Relaxed surfaces of ZnBeGe2N4 (I-4)

Miller indices refer to the conventional cell with roughly a = 4.4 Å, c = 8.7 Å. A slab's termination, or an adsorbate's site, needn't be the most stable one. Unless it was free, the lattice is the bulk crystal's, which may come from another functional.

A (110) slab (4 Be, 8 Ge, 16 N and 4 Zn atoms), relaxed in r2SCAN with the first 16 atoms held:
32
Lattice="5.3069 0 0 -1.7382 5.0142 0 0 0 24.842" pbc="T T F"
N 4.336 0.637 10.047
Be 2.653 0 10.135
Ge -0.869 2.507 10.135
N 0.864 3.216 10.223
N 1.889 0.652 11.63
Zn 0 0 11.674
Ge 1.784 2.507 11.674
N 3.571 3.016 11.718
N 0.813 3.144 13.125
Ge 2.653 0 13.212
Be -0.869 2.507 13.212
N 4.387 0.709 13.3
N 3.673 3.159 14.707
Ge 0 0 14.751
N 1.787 0.509 14.795
Zn 1.784 2.507 14.751
N 0.695 3.164 6.88
N 4.36 0.73 7.13
Be -0.708 2.424 7.306
Ge 1.045 4.841 7.263
Zn 1.77 2.521 8.482
Ge 0.001 0.003 8.559
N 1.764 0.556 8.644
N 3.653 3.16 8.555
N 4.33 0.639 16.221
Ge -0.862 2.5 16.3
N 0.851 3.232 16.442
Be 0.925 5.008 16.365
Ge 1.942 2.316 17.613
Zn -1.609 4.938 17.735
N 1.886 0.593 17.802
N 3.552 3.041 17.822

A (100) slab (5 Be, 10 Ge, 20 N and 5 Zn atoms), relaxed in r2SCAN:
40
Lattice="4.3519 0 0 0 8.6473 0 0 0 25.0059" pbc="T T F"
N 0.385 3.931 7.314
N 3.93 4.869 7.371
Ge 2.204 0.082 7.85
Zn 2.154 4.322 8.101
Ge 4.094 2.008 8.162
Be 4.28 6.288 8.414
N 3.235 7.425 9.048
N 1.225 1.252 9.125
N 1.051 5.487 9.35
N 3.203 3.171 9.401
Zn 0.027 0.024 10.211
Be 2.139 2.172 10.32
Ge 4.336 4.289 10.371
Ge 2.21 6.537 10.357
N 3.18 1.139 11.42
N 1.047 3.15 11.352
N 3.372 5.507 11.407
N 1.118 7.532 11.489
Ge 2.176 0.024 12.503
Ge 0 2.121 12.503
Zn 2.176 4.33 12.503
Be 0 6.509 12.503
N 3.234 7.532 13.517
N 1.172 1.139 13.586
N 0.98 5.507 13.599
N 3.305 3.15 13.654
Ge 0.016 4.289 14.635
Ge 2.142 6.537 14.649
Be 2.213 2.172 14.686
Zn 4.325 0.024 14.795
N 1.149 3.171 15.605
N 3.301 5.487 15.656
N 3.127 1.252 15.881
N 1.117 7.425 15.958
Be 0.072 6.288 16.592
Ge 0.258 2.008 16.844
Zn 2.198 4.322 16.905
Ge 2.148 0.082 17.156
N 0.422 4.869 17.635
N 3.967 3.931 17.692

A (102) slab (7 Be, 14 Ge, 28 N and 7 Zn atoms), relaxed in r2SCAN with the first 24 atoms held:
56
Lattice="4.3519 0 0 0 12.2691 0 0 0 23.342" pbc="T T F"
N 1.057 1.524 10.037
Ge 0 3.047 10.159
N 0.995 4.615 10.238
Be 0 6.115 10.159
N 1.119 7.526 10.168
Zn 0 9.182 10.159
N 1.181 10.794 10.194
Ge 0 12.249 10.159
N 3.233 6.115 11.571
Zn 2.176 1.504 11.693
N 3.357 3.115 11.728
Ge 2.176 4.571 11.693
Ge 2.176 7.638 11.693
Be 2.176 10.705 11.693
N 3.295 12.117 11.702
N 3.171 9.206 11.771
N 1.057 10.705 13.104
Be 0 3.027 13.227
N 1.119 4.439 13.236
Zn 0 6.095 13.227
Ge 0 9.162 13.227
Ge 0 12.229 13.227
N 0.995 1.528 13.305
N 1.181 7.706 13.261
N 0.899 4.613 6.883
N 1.281 1.614 7.056
N 1.016 7.715 7.165
N 1.016 10.549 7.155
Zn 0.229 12.266 7.158
Ge 0.219 2.968 7.271
Ge 0.163 6.167 7.314
Be 0.194 9.212 7.397
N 3.233 9.198 8.499
Ge 2.147 10.753 8.532
Be 2.195 1.482 8.577
N 3.269 2.952 8.612
Zn 2.165 4.575 8.583
Ge 2.183 7.706 8.615
N 3.177 0.043 8.667
N 3.293 6.193 8.659
N 3.226 3.02 14.692
N 3.348 0.003 14.798
Ge 2.154 1.453 14.846
Ge 2.164 4.501 14.796
Be 2.212 7.643 14.754
N 3.269 8.999 14.77
N 3.112 6.137 14.867
Zn 2.162 10.699 14.879
Ge 0.187 6.152 16.019
Ge 0.18 9.21 16.114
Be 0.222 12.217 16.071
Zn 0.172 2.87 16.222
N 1.112 7.658 16.242
N 1.14 1.265 16.318
N 1.052 4.625 16.284
N 0.871 10.751 16.451

A (211) slab (6 Be, 12 Ge, 24 N and 6 Zn atoms), relaxed in r2SCAN with the first 18 atoms held:
48
Lattice="5.3069 0 0 -0.0462 8.1264 0 0 0 25.0911" pbc="T T F"
Ge 0.869 1.738 10.526
N 1.741 6.507 10.767
Ge 5.261 6.961 11.001
N 0.767 3.435 11.316
Be 4.392 4.058 11.476
N 0.104 0.535 11.744
Zn 3.523 1.155 11.95
N 4.341 5.756 12.075
Ge 2.607 6.379 12.425
N 3.525 3.021 12.666
Ge 1.738 3.476 12.9
N 2.505 8.076 13.214
Be 0.869 0.572 13.374
N 1.842 5.176 13.643
Zn 5.261 5.796 13.849
N 0.818 2.27 13.974
Ge 4.392 2.893 14.324
N -0.044 7.662 14.565
N 3.122 4.441 7.248
Ge 1.801 5.727 7.511
N 2.584 3.109 7.584
N 1.909 7.441 7.844
Be 0.989 3.067 8.021
Zn 0.213 0.002 8.229
N 0.577 4.619 8.236
Ge 4.226 5.169 8.728
N 0.023 1.884 8.79
Ge 3.518 2.395 9.04
N 4.276 6.944 9.334
Be 2.626 7.561 9.504
N 2.594 1.129 10.039
N 3.625 3.992 9.99
Zn 1.728 4.645 10.14
Ge 3.493 8.115 14.829
N 4.315 4.586 15.09
Be 2.639 5.175 15.27
N 3.603 1.698 15.509
Zn 1.732 2.241 15.914
N 2.521 6.943 15.919
Ge 0.77 7.607 16.317
N 1.789 4.16 16.438
Ge 0.023 4.619 16.731
Be 4.624 1.923 16.927
N 0.671 1.087 17.066
N 0.018 6.32 17.406
Zn 3.483 6.702 17.587
N 4.362 3.373 17.687
Ge 2.825 4.283 18.039

A (110) slab (8 Be, 16 Ge, 32 N and 8 Zn atoms), relaxed in r2SCAN:
64
Lattice="6.1545 0 0 0 8.6473 0 0 0 26.3369" pbc="T T F"
N 4.535 3.169 6.973
N 1.578 3.264 7.004
Zn 6.093 4.137 7.162
Ge 3.103 4.071 7.252
Be 4.58 1.777 7.982
N 6.04 1.094 8.304
Ge 1.444 1.967 8.341
N 3.021 5.688 8.258
N 3.077 1.085 8.473
N 0.055 5.573 8.593
Be 1.551 6.4 8.834
Ge 4.605 6.416 8.814
Ge 3.061 0.095 9.989
Zn 6.153 0.114 9.952
N 1.456 3.148 10.068
N 1.633 7.518 10.062
N 4.684 3.315 10.173
Ge 0.033 4.289 10.157
Zn 3.029 4.27 10.174
N 4.522 7.565 10.175
N 3.034 1.198 11.503
N 6.139 5.547 11.541
Be 1.539 2.19 11.578
Ge 4.617 2.207 11.623
N 0.043 1.193 11.692
N 3.122 5.541 11.723
Be 4.631 6.524 11.683
Ge 1.548 6.557 11.676
Ge 6.149 0.047 13.146
Zn 3.09 0.055 13.143
N 1.621 3.226 13.092
N 4.709 7.52 13.101
N 4.523 3.196 13.235
Ge 3.083 4.37 13.191
Zn 6.142 4.379 13.194
N 1.457 7.55 13.245
N 6.109 1.217 14.614
N 3.034 5.517 14.645
Ge 1.529 2.233 14.66
Be 4.6 2.2 14.654
Ge 4.614 6.531 14.714
N 3.093 1.224 14.796
N 0.044 5.522 14.834
Be 1.539 6.514 14.758
N 4.71 3.241 16.162
N 4.548 7.638 16.164
Zn 0.048 8.593 16.163
Ge 3.045 8.613 16.18
N 1.444 3.195 16.274
Ge 0.016 4.419 16.348
N 1.621 7.472 16.269
Zn 3.078 4.438 16.385
Be 1.527 2.077 17.502
Ge 4.626 2.093 17.523
N 3.023 1.249 17.744
N 0 5.408 17.864
N 3.192 5.418 18.032
Ge 1.633 6.29 17.996
N 0.056 1.365 18.079
Be 4.651 6.101 18.355
Ge 6.128 8.395 19.085
Zn 3.139 8.46 19.175
N 1.5 7.588 19.333
N 4.697 7.493 19.364
